Relaxed structures: C2/m HgCdO2(100) on P63mc GaN(10-10)

3 cells of HgCdO2(100) on 4 of GaN(10-10), with [001] along [1-210]; the film is strained by −0.2% and −1.6% in the plane and +1.8% along its normal. The learned potential PET-MAD placed the film on the substrate, for up to three pairs of terminations. DFT then relaxed up to 6 Å on each side of the interface, with the rest of the substrate held and the rest of the film rigid, and the same atoms of each slab alone.

The strained slab of C2/m HgCdO2(100) alone (24 Cd, 24 Hg and 48 O atoms), relaxed in r2SCAN+rVV10:
96
Lattice="6.3647 0 0 0 10.3655 0 0 0 35.84" pbc="T T F"
O 4.495 0.322 6.965
O 4.495 3.777 6.965
O 4.495 7.232 6.966
Hg 2.637 0.322 7.598
Hg 2.637 3.777 7.598
Hg 2.637 7.232 7.598
Cd 5.689 2.049 7.674
Cd 5.689 5.505 7.674
Cd 5.689 8.96 7.674
O 0.749 0.322 8.208
O 0.749 3.777 8.208
O 0.749 7.232 8.209
O 5.216 2.045 9.89
O 5.216 5.5 9.89
O 5.216 8.955 9.89
Cd 0.204 0.323 10.513
Cd 0.204 3.778 10.513
Cd 0.204 7.233 10.514
Hg 3.378 2.05 10.589
Hg 3.378 5.506 10.589
Hg 3.378 8.961 10.589
O 1.525 2.054 11.264
O 1.525 5.509 11.264
O 1.525 8.964 11.264
O 5.848 0.227 12.702
O 5.848 3.682 12.702
O 5.848 7.137 12.702
Hg 4.04 0.37 13.474
Cd 0.856 2.095 13.473
Hg 4.04 3.825 13.474
Cd 0.856 5.55 13.473
Hg 4.04 7.28 13.474
Cd 0.856 9.005 13.473
O 2.232 0.511 14.245
O 2.232 3.966 14.245
O 2.232 7.421 14.245
O 0.223 1.954 15.669
O 0.223 5.41 15.669
O 0.223 8.865 15.669
Cd 1.596 0.367 16.441
Hg 4.78 2.097 16.442
Cd 1.596 3.822 16.441
Hg 4.78 5.553 16.442
Cd 1.596 7.277 16.441
Hg 4.78 9.008 16.442
O 2.972 2.239 17.212
O 2.972 5.694 17.212
O 2.972 9.149 17.212
O 0.963 0.227 18.637
O 0.963 3.682 18.637
O 0.963 7.137 18.637
Hg 5.52 0.37 19.41
Cd 2.336 2.095 19.409
Hg 5.52 3.825 19.41
Cd 2.336 5.55 19.409
Hg 5.52 7.28 19.41
Cd 2.336 9.005 19.409
O 3.712 0.511 20.18
O 3.712 3.966 20.18
O 3.712 7.421 20.18
O 1.703 1.954 21.605
O 1.703 5.41 21.605
O 1.703 8.865 21.605
Cd 3.076 0.367 22.377
Hg 6.26 2.097 22.378
Cd 3.076 3.822 22.377
Hg 6.26 5.553 22.378
Cd 3.076 7.277 22.377
Hg 6.26 9.008 22.378
O 4.452 2.239 23.148
O 4.452 5.694 23.148
O 4.452 9.149 23.148
O 2.412 0.411 24.589
O 2.412 3.866 24.589
O 2.412 7.322 24.589
Hg 0.567 0.416 25.265
Cd 3.738 2.146 25.339
Hg 0.567 3.871 25.265
Cd 3.738 5.601 25.339
Hg 0.567 7.326 25.265
Cd 3.738 9.056 25.339
O 5.096 0.426 25.953
O 5.096 3.881 25.953
O 5.096 7.336 25.953
O 3.207 2.149 27.643
O 3.207 5.604 27.643
O 3.207 9.059 27.643
Cd 4.631 0.422 28.172
Cd 4.631 3.877 28.172
Cd 4.631 7.332 28.172
Hg 1.328 2.146 28.26
Hg 1.328 5.601 28.26
Hg 1.328 9.057 28.26
O 5.83 2.151 28.866
O 5.83 5.606 28.866
O 5.83 9.061 28.866
